Relaxed point defects in CuPd3Zn4 (P4/mmm)

Each is one defect in a periodic cell, named by the atoms that it adds and removes. Nearby atoms may have rearranged, and its site needn't be the most stable one. Unless it was free, the lattice is the bulk crystal's, which may come from another functional.

One Zn vacancy (Cu8Pd24Zn31), relaxed in r2SCAN:
63
Lattice="0 -7.9433 6.9171 -7.9433 0 6.9171 -15.8867 -15.8867 13.8343" pbc="T T T"
Pd -1.986 -1.981 3.452
Zn -3.957 -5.957 5.206
Zn -5.954 -3.969 5.205
Cu -7.943 -7.953 6.929
Cu -3.958 -7.942 6.921
Pd -5.948 -5.957 6.919
Cu -7.943 -3.962 6.929
Zn -5.949 -7.948 8.626
Zn -7.943 -5.957 8.623
Zn -5.949 -3.967 8.626
Pd -9.929 -9.934 10.369
Pd -5.957 -9.934 10.369
Pd -7.943 -7.949 10.356
Pd -3.972 -7.944 10.372
Pd -9.93 -5.957 10.359
Pd -5.956 -5.957 10.359
Pd -7.943 -3.966 10.356
Zn -11.929 -13.901 12.123
Zn -7.943 -13.901 12.117
Zn -13.908 -11.921 12.113
Zn -9.933 -11.912 12.122
Zn -11.915 -9.929 12.117
Zn -7.943 -9.938 12.107
Zn -13.897 -7.946 12.122
Zn -9.922 -7.937 12.113
Cu -15.887 -15.854 13.843
Cu -11.929 -15.885 13.838
Pd -13.935 -13.901 13.843
Pd -9.939 -13.901 13.836
Cu -15.887 -11.948 13.843
Cu -11.929 -11.916 13.838
Pd -13.904 -9.944 13.838
Pd -9.926 -9.915 13.838
Zn -9.938 -15.891 15.543
Zn -11.944 -13.901 15.549
Zn -9.938 -11.91 15.543
Zn -11.915 -9.929 15.55
Zn -15.887 -17.838 15.552
Zn -17.829 -15.84 15.561
Zn -13.944 -15.84 15.561
Zn -17.829 -11.962 15.561
Zn -13.944 -11.962 15.561
Zn -15.887 -9.963 15.552
Pd -13.901 -17.867 17.286
Pd -15.887 -15.863 17.293
Pd -11.915 -15.887 17.29
Pd -17.869 -13.901 17.307
Pd -13.905 -13.901 17.307
Pd -15.887 -11.939 17.293
Pd -11.915 -11.915 17.29
Zn -15.887 -21.844 19.026
Zn -17.865 -19.865 19.03
Zn -19.858 -17.872 19.034
Zn -15.887 -17.864 19.024
Zn -21.851 -15.88 19.03
Zn -17.876 -15.889 19.039
Pd -17.839 -21.844 20.76
Cu -19.845 -19.86 20.755
Pd -21.847 -17.858 20.755
Pd -17.869 -17.887 20.755
Zn -19.829 -21.844 22.466
Zn -19.858 -17.872 22.467
Pd -19.858 -19.858 24.207
